Relaxed structures from a DFT study of an O vacancy near the interface of Hf0.5Zr0.5O2/SiO2 on Si(001)

They can include metastable forms and reference structures, such as a clean host or a free molecule. Learned potentials proposed many of the starting structures, and made any amorphous part.

A periodic cell (H4Hf17O129Si122Zr16, charge +2), relaxed in HSE06:
288
Lattice="10.8885 0 0 0 10.8885 0 1.0861 -0.355 38.0228" pbc="T T T"
O 2.863 2.694 0.129
O 8.299 8.055 0.187
Si 4.002 3.85 0.329
Si 9.412 9.236 0.317
Si 1.602 1.709 0.448
Si 1.941 7.003 0.406
Si 4.059 9.32 0.409
Si 7.461 1.783 0.539
Si 7.181 6.929 0.54
Si 9.157 3.534 0.609
Si 2.815 0.007 1.61
Si 0.207 8.124 1.57
Si 8.419 -0.001 1.704
Si 5.651 2.76 1.66
Si 2.976 5.43 1.748
Si 5.599 8.158 1.746
Si 8.298 5.34 1.812
Si 0.082 2.73 1.856
Si 4.253 1.343 2.969
Si 9.762 6.759 3.01
Si 1.512 9.505 3.002
Si 6.997 9.541 3.046
Si 1.523 4.12 3.088
Si 4.313 6.77 3.132
Si 9.749 1.258 3.176
Si 6.909 4.069 3.164
Si 5.606 -0.001 4.38
Si 2.908 2.7 4.367
Si 8.333 2.673 4.431
Si 0.191 5.461 4.45
Si 8.378 8.137 4.361
Si 2.893 8.163 4.383
Si 5.624 5.434 4.528
Si 0.229 10.808 4.479
Si 1.585 1.337 5.773
Si 6.968 1.33 5.768
Si 4.235 4.042 5.787
Si 9.713 4.057 5.767
Si 1.556 6.816 5.774
Si 7.038 6.804 5.793
Si 4.267 9.514 5.755
Si 9.719 9.464 5.78
Si 2.935 -0.013 7.142
Si 8.353 -0.033 7.091
Si 0.203 2.698 7.112
Si 5.626 2.695 7.119
Si 2.903 5.442 7.112
Si 8.378 5.419 7.146
Si 11.082 8.13 7.145
Si 5.648 8.162 7.119
Si 4.308 1.342 8.501
Si 9.709 1.329 8.45
Si 6.987 4.05 8.473
Si 1.557 4.085 8.46
Si 4.286 6.777 8.469
Si 9.738 6.776 8.512
Si 1.563 9.494 8.479
Si 7.024 9.515 8.474
Si 11.052 -0.052 9.797
Si 5.692 -0.016 9.839
Si 8.341 2.676 9.819
Si 2.956 2.76 9.798
Si 5.645 5.419 9.832
Si 11.104 5.416 9.849
Si 2.949 8.148 9.834
Si 8.365 8.151 9.844
Si 1.569 1.35 11.022
Si 9.687 4.06 11.145
Si 7.026 1.321 11.248
Si 4.315 4.079 11.236
Si 1.588 6.786 11.193
Si 6.988 6.792 11.184
Si 4.367 9.488 11.174
Si 9.708 9.505 11.229
Si 2.984 0.062 12.342
Si 11.067 2.63 12.366
Si 8.358 5.451 12.517
Si 11.112 8.145 12.54
Si 5.68 2.701 12.603
Si 2.976 5.487 12.58
Si 5.69 8.131 12.623
Si 8.332 -0.075 12.652
Si 1.529 4.006 13.654
Si 1.695 9.575 13.677
Si 4.29 1.283 13.875
Si 9.798 1.299 13.851
Si 7.037 4.099 13.939
Si 9.736 6.793 13.903
Si 4.274 6.855 14.057
Si 7.024 9.446 14.125
Si 2.622 2.475 14.996
Si 10.942 5.148 15.014
Si 0.57 0.157 15.066
Si 8.744 2.953 15.089
Si 3.319 8.761 15.148
Si 5.119 10.381 15.177
Si 5.901 5.684 15.294
Si 8.245 7.809 15.45
O 1.572 1.352 15.565
O 9.848 4.054 15.629
O 7.06 6.735 15.754
H 0.828 5.766 16.114
O 3.062 3.318 16.327
O 8.149 2.186 16.409
O 11.163 10.181 16.44
H 5.367 -0.084 16.587
O 2.553 8.705 16.636
O 5.302 5.18 16.73
O 8.893 8.032 16.972
Si 1.268 9.328 17.403
Si 7.936 2.576 17.944
Si 2.596 3.352 17.861
O 1.097 3.985 18.025
O 10.031 5.852 18.01
O 6.467 3.245 18.092
Si 5.38 4.441 18.14
Si 9.852 7.449 18.141
O 11.301 8.133 18.067
O 2.571 1.853 18.433
O 9.241 3.42 18.436
O 3.855 4.092 18.605
Si 10.518 4.422 18.581
O 1.77 10.25 18.634
O 7.843 1.249 18.838
O 6.01 5.371 19.328
Si 1.955 0.752 19.4
O 9.257 7.73 19.665
O 11.41 1.352 19.958
O 6.836 10.009 19.973
Si 7.702 0.474 20.219
O 10.726 4.566 20.188
O 9.226 0.145 20.73
O 2.878 0.536 20.696
Si 6.372 5.079 20.865
Si 10.484 1.002 21.209
Hf 6.123 8.661 21.188
O 7.852 4.587 21.311
Si 9.414 7.929 21.252
O 7.132 1.341 21.463
O 5.29 4.05 21.538
O 6.293 6.571 21.518
Zr 9.826 4.389 21.843
O 3.387 5.777 21.777
O 10.444 8.975 21.808
O 7.967 8.338 21.946
O 4.258 8.291 21.968
O 9.597 6.522 22.126
O 10.026 2.303 22.162
O 2.728 3.237 22.241
Si 3.902 4.332 22.29
O 1.691 7.717 22.266
O 11.405 0.348 22.408
Si 3.163 7.209 22.455
Hf 2.865 1.075 22.569
O 5.875 10.016 22.579
O 4.682 1.556 22.996
Hf 6.446 0.917 23.247
O 11.361 4.686 23.235
Zr 7.689 6.55 23.215
Zr 0.863 9.253 23.24
O 2.798 10.052 23.438
O 8.925 4.776 23.929
O 6.492 5.057 23.869
O 1.663 1.865 24.014
O 3.925 4.522 23.962
O 3.493 7.206 24.122
O 6.029 7.62 24.098
Zr 4.67 9.207 24.132
Hf 10.569 1.517 24.179
Hf 1.942 3.835 24.338
O 8.43 1.593 24.439
Zr 10.559 6.041 24.65
O 8.823 7.334 24.724
O 11.565 7.883 24.773
O 10.695 10.547 24.851
Zr 7.502 3.662 24.984
O 6.296 10.371 24.96
O 6.228 2.025 25.129
Hf 5.118 6.016 25.055
O 1.5 5.558 25.439
O 3.783 0.746 25.503
O 11.015 3.023 25.523
O 3.775 8.906 26.003
Zr 7.583 0.453 26.127
O 5.719 4.237 26.061
Hf 2.254 7.38 26.104
O 2.706 3.252 26.241
Zr 4.537 2.408 26.348
O 6.721 6.495 26.445
O 9.972 5.985 26.567
O 8.525 9.563 26.599
O 3.873 6.161 26.658
Hf 8.497 7.453 26.723
O 8.09 3.765 26.846
Hf 10.518 10.183 26.928
O 1.295 0.771 26.998
O 9.499 1.133 27.03
O 1.412 9.121 27.02
Zr 3.048 10.577 26.998
Hf 1.044 2.728 27.369
O 6.983 1.406 27.794
O 4.271 1.125 27.886
Zr 6.592 4.93 27.855
O 10.166 7.991 27.964
O 1.851 6.767 28.091
O 4.868 3.644 28.309
O 10.382 3.845 28.264
Hf 8.816 2.501 28.365
O 8.253 6.127 28.483
Zr 3.417 5.457 28.567
Hf 10.173 5.894 28.716
O 2.219 3.842 28.8
O 5.388 6.157 28.945
O 2.945 9.634 29.031
O 10.635 10.288 28.963
Zr 0.991 8.545 29.128
O 11.712 1.805 29.439
Zr 5.564 1.861 29.385
O 7.273 3.483 29.41
O 5.748 -0.039 29.904
O 11.141 6.985 30.192
O 3.72 1.439 30.349
O 9.11 1.905 30.278
Hf 2.213 2.726 30.502
O 3.446 5.927 30.544
O 6.985 7.951 30.501
Hf 4.051 10.241 30.534
Zr 10.783 0.443 30.709
O 9.453 4.761 30.849
Hf 5.464 6.715 30.831
O 11.761 9.477 31.022
O 4.531 8.429 31.307
O 5.799 2.811 31.365
Zr 7.913 3.319 31.403
O 1.064 4.099 31.54
O 1.594 1.228 31.909
Si 7.582 8.519 31.879
O 3.472 3.719 32.013
Si 10.523 4.692 32.044
O 6.77 5.331 31.956
O 9.112 8.119 32.002
O 7.308 10.082 32.187
Hf 11.03 8.055 32.289
O 9.728 0.124 32.35
Zr 2.431 5.488 32.47
O 2.267 7.522 32.534
O 7.761 1.821 32.621
Si 4.744 2.908 32.609
O 3.244 10.148 32.617
O 11.109 6.015 32.743
Si 8.236 0.308 32.937
Si 2.67 0.723 33.048
O 4.106 1.49 33.044
O 4.745 6.331 33.044
O 9.84 3.666 33.126
O 6.681 7.748 33.061
Si 6.403 6.14 33.336
Hf 3.845 8.291 33.315
O 5.32 3.618 33.957
O 11.018 8.849 34.073
O 2.454 5.388 34.4
O 8.016 0.114 34.534
O 1.98 0.757 34.475
O 7.251 5.709 34.605
Si 10.017 3.438 34.803
O 11.529 2.888 35.135
O 3.314 7.757 35.102
O 8.808 2.481 35.212
O 9.188 7.453 35.324
O 3.431 2.665 35.435
O 9.663 4.893 35.393
O 6.15 1.753 35.492
Si 5.045 2.963 35.474
Si 10.65 8.186 35.495
Si 7.729 1.318 35.589
Si 1.96 1.964 35.577
Si 8.513 6.02 35.632
Si 2.352 6.512 35.583
O 11.723 7.008 35.754
O 5.388 3.898 36.749
O 10.738 9.233 36.735
O 1.868 1.266 37.018
O 2.736 5.869 37.004
O 8.069 0.86 37.078
O 7.851 5.949 37.089
H 5.775 9.515 37.197
H 10.706 3.593 37.29
O 4.069 7.818 37.966

A periodic cell (H4Hf17O129Si122Zr16, charge +1, net moment 1 μB), relaxed in HSE06:
288
Lattice="10.8885 0 0 0 10.8885 0 1.0861 -0.355 38.0228" pbc="T T T"
O 2.861 2.686 0.151
O 8.297 8.052 0.212
Si 4.002 3.843 0.329
Si 9.417 9.227 0.31
Si 1.597 1.701 0.449
Si 1.942 6.993 0.399
Si 4.062 9.315 0.419
Si 7.464 1.777 0.543
Si 7.179 6.922 0.541
Si 9.159 3.529 0.617
Si 2.814 0.002 1.617
Si 0.21 8.115 1.57
Si 8.426 -0.008 1.704
Si 5.653 2.755 1.664
Si 2.978 5.424 1.749
Si 8.297 5.335 1.818
Si 5.601 8.151 1.755
Si 0.082 2.722 1.864
Si 4.256 1.337 2.974
Si 9.765 6.753 3.014
Si 1.512 9.496 3.007
Si 7.002 9.536 3.05
Si 1.527 4.114 3.092
Si 4.313 6.763 3.138
Si 9.75 1.25 3.183
Si 6.91 4.062 3.172
Si 5.61 -0.007 4.385
Si 2.912 2.695 4.374
Si 8.335 2.666 4.439
Si 8.382 8.132 4.367
Si 2.895 8.156 4.39
Si 5.625 5.429 4.535
Si 0.194 5.454 4.454
Si 0.232 10.801 4.487
Si 1.589 1.332 5.78
Si 6.971 1.323 5.777
Si 4.238 4.037 5.796
Si 9.717 4.051 5.774
Si 1.558 6.809 5.782
Si 7.042 6.799 5.799
Si 4.271 9.507 5.761
Si 9.722 9.457 5.789
Si 2.94 -0.018 7.15
Si 8.356 -0.039 7.102
Si 0.207 2.693 7.122
Si 5.63 2.691 7.128
Si 2.906 5.436 7.124
Si 5.653 8.157 7.128
Si 8.383 5.414 7.154
Si 11.086 8.124 7.154
Si 4.312 1.338 8.51
Si 9.714 1.324 8.461
Si 6.994 4.044 8.483
Si 1.56 4.078 8.475
Si 4.292 6.772 8.478
Si 9.742 6.769 8.523
Si 1.568 9.49 8.486
Si 7.027 9.509 8.488
Si 11.058 -0.057 9.807
Si 8.348 2.673 9.831
Si 2.96 2.753 9.813
Si 5.652 5.412 9.842
Si 2.955 8.145 9.841
Si 5.698 -0.015 9.851
Si 11.105 5.409 9.865
Si 8.371 8.143 9.857
Si 1.572 1.343 11.038
Si 4.324 4.071 11.248
Si 9.691 4.052 11.166
Si 1.594 6.785 11.199
Si 6.997 6.781 11.199
Si 4.369 9.489 11.182
Si 9.713 9.5 11.242
Si 7.034 1.32 11.264
Si 2.986 0.056 12.361
Si 11.072 2.621 12.388
Si 8.358 5.437 12.544
Si 5.689 2.698 12.625
Si 2.983 5.484 12.582
Si 5.7 8.136 12.622
Si 11.12 8.142 12.552
Si 8.341 -0.077 12.668
Si 1.541 4.004 13.662
Si 1.697 9.572 13.699
Si 4.296 1.278 13.892
Si 9.807 1.288 13.88
Si 9.748 6.787 13.911
Si 7.04 4.088 13.983
Si 4.284 6.862 14.043
Si 7.03 9.443 14.134
Si 2.637 2.484 15.014
Si 10.956 5.145 15.026
Si 0.586 0.154 15.105
Si 8.755 2.937 15.132
Si 3.32 8.743 15.16
Si 5.12 10.369 15.193
Si 5.897 5.708 15.303
Si 8.265 7.813 15.458
O 1.584 1.362 15.567
O 9.863 4.051 15.63
O 7.08 6.737 15.749
H 0.855 5.763 16.115
O 3.07 3.326 16.339
O 8.199 2.163 16.459
O 11.217 10.199 16.494
H 5.377 -0.094 16.599
O 2.546 8.643 16.635
O 5.235 5.285 16.731
O 8.926 8.049 16.962
Si 1.316 9.326 17.453
Si 2.615 3.355 17.884
Si 7.932 2.629 17.976
O 6.491 3.368 17.979
O 1.107 3.97 18.039
O 10.069 5.876 17.977
Si 5.372 4.52 18.131
O 11.297 8.181 18.136
Si 9.856 7.466 18.163
O 2.651 1.855 18.451
O 9.258 3.45 18.451
O 3.861 4.13 18.604
Si 10.538 4.454 18.601
O 1.936 10.231 18.637
O 7.705 1.362 18.919
O 6.001 5.432 19.321
Si 2.058 0.74 19.427
O 9.198 7.719 19.655
O 0.583 1.282 19.885
O 6.832 10.004 19.937
O 10.751 4.66 20.188
Si 7.667 0.481 20.252
O 9.236 0.172 20.606
O 2.948 0.569 20.751
Si 6.397 5.094 20.851
Si 10.502 1 21.12
O 7.865 4.527 21.208
Si 9.359 7.941 21.25
Hf 6.124 8.679 21.183
O 5.293 4.08 21.503
O 6.359 6.577 21.519
O 7.129 1.223 21.569
O 3.334 5.753 21.718
O 10.43 8.972 21.745
Zr 9.807 4.418 21.828
O 4.249 8.238 21.928
O 10.094 2.355 21.986
O 7.949 8.405 21.979
O 9.522 6.539 22.113
O 2.766 3.209 22.198
O 1.675 7.753 22.193
Si 3.902 4.335 22.256
O 11.321 0.335 22.375
Si 3.12 7.181 22.404
Hf 2.976 1.111 22.641
O 5.798 10.024 22.555
O 4.784 1.631 23.17
O 11.35 4.735 23.209
Zr 0.833 9.267 23.19
Zr 7.667 6.571 23.285
Hf 6.526 0.855 23.42
O 2.769 10.053 23.395
O 1.611 1.883 23.921
O 3.903 4.532 23.922
O 8.913 4.838 23.946
O 6.502 5.017 23.865
Zr 4.598 9.134 24.039
Hf 10.477 1.582 24.05
O 8.405 1.935 24.068
O 3.444 7.168 24.068
O 5.987 7.568 24.088
Hf 1.907 3.841 24.317
Zr 10.514 6.041 24.687
O 11.542 7.889 24.714
O 8.803 7.384 24.777
O 10.616 10.651 24.839
O 6.133 10.224 24.934
Zr 7.53 3.583 24.987
Hf 5.089 5.964 25.034
O 6.337 1.827 25.424
O 10.991 3.084 25.41
O 1.464 5.562 25.448
O 3.651 0.765 25.484
O 3.677 8.867 25.938
O 5.679 4.182 26.007
Hf 2.188 7.388 26.076
O 2.654 3.232 26.204
Zr 4.526 2.39 26.314
O 6.703 6.452 26.443
O 9.949 6.008 26.608
O 3.829 6.141 26.632
Zr 6.867 -0.038 26.686
Hf 8.48 7.442 26.793
O 8.491 9.588 26.779
O 8.061 3.727 26.887
Hf 10.494 10.422 26.9
O 1.286 9.144 26.993
Zr 3.082 10.516 26.977
O 1.425 0.779 27.076
O 9.921 1.452 27.177
Hf 0.926 2.719 27.295
O 4.775 0.829 27.665
Zr 6.565 4.875 27.829
O 1.854 6.829 28.096
O 10.079 7.886 28.145
O 7.288 1.268 28.208
O 4.907 3.442 28.244
O 10.419 3.949 28.316
Hf 8.865 2.563 28.445
Zr 3.327 5.489 28.537
O 8.167 6.088 28.511
O 2.221 3.832 28.75
Hf 10.092 5.907 28.845
O 5.32 6.073 28.939
O 2.925 9.622 28.997
O 10.566 10.298 28.971
Zr 0.915 8.566 29.102
Zr 5.651 1.81 29.404
O 11.663 1.827 29.476
O 7.263 3.55 29.479
O 5.715 -0.093 30.043
O 3.679 1.421 30.137
O 11.2 6.98 30.271
O 9.148 2.007 30.399
Hf 2.212 2.729 30.443
O 6.957 7.925 30.536
Hf 3.982 10.227 30.537
O 3.406 5.89 30.554
Zr 10.765 0.458 30.712
Hf 5.434 6.678 30.806
O 9.434 4.829 30.892
O 11.753 9.489 31.017
O 4.487 8.389 31.287
O 5.784 2.789 31.376
Zr 7.903 3.334 31.441
O 1.048 4.095 31.529
O 1.625 1.213 31.887
Si 7.574 8.51 31.9
O 3.45 3.685 32.024
O 6.764 5.342 31.968
O 9.104 8.098 32.008
Si 10.524 4.696 32.061
O 7.322 10.074 32.207
Hf 11.035 8.042 32.259
O 9.729 0.141 32.378
Zr 2.415 5.471 32.453
Si 4.73 2.887 32.608
O 2.259 7.504 32.559
O 3.226 10.122 32.636
O 7.727 1.821 32.671
O 11.114 6 32.789
Si 8.233 0.313 32.95
Si 2.661 0.706 33.042
O 4.106 1.454 33.012
O 4.747 6.32 33.043
O 9.837 3.663 33.141
O 6.681 7.766 33.111
Si 6.402 6.156 33.339
Hf 3.85 8.27 33.303
O 5.308 3.591 33.962
O 11.023 8.831 34.068
O 2.47 5.366 34.403
O 1.971 0.755 34.473
O 8.022 0.1 34.555
O 7.247 5.701 34.61
Si 10.014 3.432 34.807
O 3.334 7.741 35.109
O 8.813 2.474 35.24
O 11.525 2.883 35.156
O 9.194 7.441 35.343
O 9.657 4.88 35.416
O 6.151 1.742 35.518
O 3.433 2.64 35.451
Si 5.044 2.947 35.474
Si 10.664 8.17 35.482
Si 7.732 1.307 35.595
Si 1.955 1.954 35.576
Si 8.509 6.012 35.632
Si 2.366 6.497 35.569
O 11.737 6.997 35.766
O 10.742 9.215 36.735
O 5.381 3.887 36.755
O 1.865 1.257 37.023
O 2.745 5.86 37.004
O 8.068 0.85 37.092
O 7.846 5.946 37.096
H 5.782 9.513 37.212
H 10.72 3.595 37.307
O 4.073 7.813 37.981

A periodic cell (H4Hf17O129Si122Zr16, charge +1, net moment 1 μB), relaxed in HSE06:
288
Lattice="10.8885 0 0 0 10.8885 0 1.0861 -0.355 38.0228" pbc="T T T"
O 2.856 2.729 0.144
O 8.321 8.113 0.199
Si 4.027 3.857 0.31
Si 9.456 9.273 0.282
Si 1.593 1.74 0.432
Si 1.995 7.061 0.405
Si 4.095 9.392 0.438
Si 7.196 6.985 0.509
Si 7.5 1.804 0.582
Si 9.169 3.576 0.629
Si 2.819 0.057 1.628
Si 0.234 8.155 1.564
Si 8.471 0.021 1.722
Si 5.666 2.781 1.67
Si 3.019 5.464 1.735
Si 8.298 5.391 1.806
Si 5.628 8.2 1.758
Si 0.097 2.766 1.865
Si 4.264 1.379 2.99
Si 9.777 6.795 3.008
Si 1.524 9.537 3.014
Si 1.554 4.159 3.084
Si 4.34 6.803 3.139
Si 7.029 9.574 3.06
Si 9.778 1.293 3.199
Si 6.921 4.106 3.168
Si 5.623 0.027 4.393
Si 2.922 2.739 4.386
Si 8.345 2.706 4.442
Si 0.206 5.49 4.449
Si 2.909 8.19 4.393
Si 8.398 8.166 4.378
Si 5.639 5.465 4.545
Si 0.249 10.837 4.504
Si 1.602 1.371 5.796
Si 6.978 1.363 5.786
Si 4.246 4.078 5.811
Si 9.728 4.088 5.78
Si 1.564 6.844 5.787
Si 7.054 6.834 5.812
Si 4.281 9.54 5.77
Si 9.73 9.495 5.803
Si 8.357 -0.005 7.117
Si 0.209 2.726 7.136
Si 5.633 2.726 7.143
Si 2.905 5.469 7.138
Si 5.657 8.188 7.142
Si 2.947 0.014 7.164
Si 8.389 5.445 7.168
Si 11.09 8.156 7.168
Si 4.312 1.373 8.528
Si 9.713 1.355 8.478
Si 1.559 4.11 8.494
Si 6.997 4.077 8.501
Si 4.291 6.804 8.494
Si 9.743 6.801 8.541
Si 1.568 9.523 8.503
Si 7.025 9.543 8.507
Si 11.053 -0.027 9.829
Si 2.952 2.779 9.838
Si 5.691 0.017 9.872
Si 8.346 2.7 9.853
Si 5.644 5.439 9.86
Si 11.097 5.436 9.888
Si 2.949 8.173 9.859
Si 8.365 8.172 9.877
Si 1.56 1.371 11.072
Si 9.686 4.074 11.196
Si 1.585 6.812 11.221
Si 6.986 6.809 11.218
Si 4.353 9.524 11.201
Si 7.027 1.35 11.288
Si 4.315 4.098 11.272
Si 9.706 9.53 11.266
Si 2.964 0.075 12.399
Si 11.062 2.644 12.435
Si 2.966 5.507 12.607
Si 8.338 5.454 12.565
Si 5.681 8.169 12.633
Si 11.108 8.165 12.577
Si 8.33 -0.049 12.695
Si 5.675 2.721 12.653
Si 1.534 4.029 13.712
Si 1.67 9.594 13.748
Si 4.281 1.298 13.922
Si 9.787 1.311 13.93
Si 9.728 6.803 13.924
Si 7.015 4.114 14.017
Si 4.259 6.905 14.054
Si 7.006 9.467 14.15
Si 2.628 2.498 15.061
Si 10.931 5.167 15.059
Si 0.563 0.172 15.165
Si 8.726 2.961 15.177
Si 3.289 8.765 15.214
Si 5.1 10.388 15.227
Si 5.861 5.751 15.315
Si 8.24 7.832 15.457
O 1.567 1.381 15.604
O 9.838 4.073 15.675
O 7.06 6.757 15.777
H 0.824 5.794 16.149
O 3.065 3.287 16.418
O 8.161 2.196 16.512
H 5.371 -0.071 16.629
O 11.22 10.248 16.578
O 5.143 5.367 16.732
O 2.513 8.655 16.693
O 8.919 8.084 16.948
Si 1.305 9.354 17.534
Si 7.864 2.7 18.011
Si 2.586 3.359 17.954
O 6.465 3.506 17.965
O 10.046 5.91 17.998
O 1.067 3.964 18.069
Si 5.307 4.617 18.135
Si 9.806 7.501 18.178
O 11.242 8.237 18.219
O 9.218 3.473 18.504
O 2.644 1.893 18.61
O 3.818 4.187 18.642
Si 10.504 4.483 18.619
O 1.976 10.239 18.719
O 7.512 1.473 18.981
O 5.919 5.543 19.325
Si 2.058 0.736 19.546
O 9.042 7.732 19.628
O 11.442 1.211 19.954
O 6.651 10.076 20.01
O 10.727 4.707 20.205
Si 7.532 0.538 20.275
O 9.11 0.211 20.527
Si 6.367 5.18 20.83
O 2.923 0.583 20.906
Si 10.38 0.986 21.116
O 7.821 4.561 21.138
Si 9.239 7.972 21.215
Hf 6.013 8.782 21.32
O 5.3 4.14 21.508
O 6.351 6.652 21.534
O 10.414 8.924 21.601
O 7.058 1.222 21.657
Zr 9.734 4.433 21.803
O 3.289 5.743 21.76
O 10.031 2.377 21.945
O 4.163 8.239 21.951
O 7.884 8.536 22.028
O 9.376 6.572 22.09
O 1.576 7.663 22.225
O 2.862 3.144 22.254
Si 3.919 4.349 22.28
O 11.013 0.249 22.423
Si 3.05 7.177 22.438
O 5.456 10.245 22.622
Hf 3.139 1.032 22.805
O 11.304 4.751 23.162
Zr 0.709 9.209 23.157
Zr 7.61 6.617 23.322
O 2.602 9.958 23.334
Hf 6.592 0.859 23.54
O 4.907 1.933 23.603
O 1.586 1.787 23.781
O 3.878 4.559 23.943
O 6.492 5.027 23.915
Hf 10.428 1.523 24.018
O 8.879 4.858 23.965
O 8.404 1.971 24.052
O 3.383 7.196 24.107
O 5.913 7.614 24.085
Hf 1.85 3.8 24.22
Zr 4.469 9.192 24.164
Zr 10.49 6.013 24.692
O 11.491 7.84 24.724
O 8.783 7.422 24.781
O 10.52 10.608 24.858
O 6.255 10.172 24.957
O 3.728 0.353 25.125
Zr 7.549 3.63 25.073
Hf 5.057 5.952 25.052
O 11.005 3.048 25.327
O 1.427 5.483 25.445
O 6.58 1.704 25.587
Zr 4.534 2.261 25.733
O 2.697 2.996 25.972
O 5.627 4.067 26.033
Hf 2.159 7.324 26.072
O 3.703 8.781 26.072
O 6.691 6.42 26.441
O 9.886 5.984 26.609
O 3.772 6.055 26.571
Zr 6.771 -0.072 26.787
Hf 8.464 7.462 26.778
O 8.428 9.644 26.819
O 1.413 0.753 26.938
O 1.283 9.145 26.937
Hf 10.464 10.398 26.9
Zr 3.025 10.498 26.942
O 8.01 3.812 26.968
O 9.885 1.433 27.154
Hf 0.94 2.701 27.239
O 4.711 0.987 27.386
Zr 6.53 4.988 27.977
O 1.901 6.872 28.099
O 10.07 7.922 28.06
O 7.248 1.225 28.269
O 10.416 3.933 28.264
O 2.251 3.792 28.391
Hf 8.879 2.556 28.473
O 4.922 3.784 28.58
Zr 3.39 5.49 28.566
O 8.131 6.184 28.57
Hf 10.062 5.878 28.84
O 5.222 6.531 28.878
O 2.84 9.708 28.933
O 10.624 10.327 28.972
Zr 0.897 8.542 29.058
Zr 5.592 1.961 29.302
O 0.925 1.89 29.435
O 7.313 3.535 29.487
Hf 5.635 8.46 29.499
O 5.37 10.558 29.733
O 3.714 1.565 29.96
O 11.132 6.982 30.2
O 9.271 1.92 30.344
Hf 2.34 3.025 30.296
O 2.883 5.157 30.44
O 7.307 8.317 30.36
Hf 3.541 10.451 30.615
Zr 10.887 0.524 30.672
O 9.588 4.724 30.807
O 4.399 8.549 30.999
O 1.006 9.417 30.968
O 5.851 2.561 31.338
Zr 7.938 3.307 31.501
O 1.971 0.918 31.695
O 1.063 3.747 31.753
Si 7.72 8.487 31.927
O 3.521 3.449 32.129
Si 10.592 4.569 32.056
O 9.198 7.952 32.123
O 7.086 4.998 32.155
Hf 11.187 7.934 32.23
O 7.479 10.026 32.328
O 9.891 0.148 32.369
O 2.419 7.279 32.369
Si 4.834 2.665 32.614
Zr 2.531 5.246 32.568
O 7.829 1.761 32.697
O 11.24 5.888 32.704
O 6.561 7.66 32.785
O 3.224 9.908 32.788
Si 8.409 0.295 33.002
O 4.26 1.185 32.977
O 4.763 6.048 33.045
Si 2.756 0.542 33.099
Hf 4.057 8.021 33.107
O 9.77 3.665 33.154
Si 6.412 6.027 33.17
O 5.427 3.377 33.947
O 11.16 8.765 34.016
O 1.918 0.834 34.403
O 2.459 5.28 34.507
O 8.227 0.103 34.612
O 7.197 5.915 34.584
Si 9.986 3.482 34.825
O 3.415 7.683 34.935
O 11.514 2.936 35.158
O 8.8 2.527 35.309
O 9.256 7.503 35.319
O 3.481 2.583 35.411
O 9.618 4.947 35.378
Si 1.954 2 35.547
Si 5.108 2.84 35.478
Si 10.742 8.184 35.46
Si 7.807 1.28 35.644
O 6.2 1.618 35.589
Si 8.481 6.106 35.575
Si 2.441 6.515 35.558
O 11.819 7.03 35.793
O 5.435 3.829 36.725
O 10.802 9.25 36.703
O 1.868 1.299 36.996
O 2.849 5.933 37.007
O 8.156 0.83 37.138
O 7.853 6.037 37.062
H 5.825 9.603 37.245
H 10.72 3.629 37.309
O 4.099 7.903 37.985
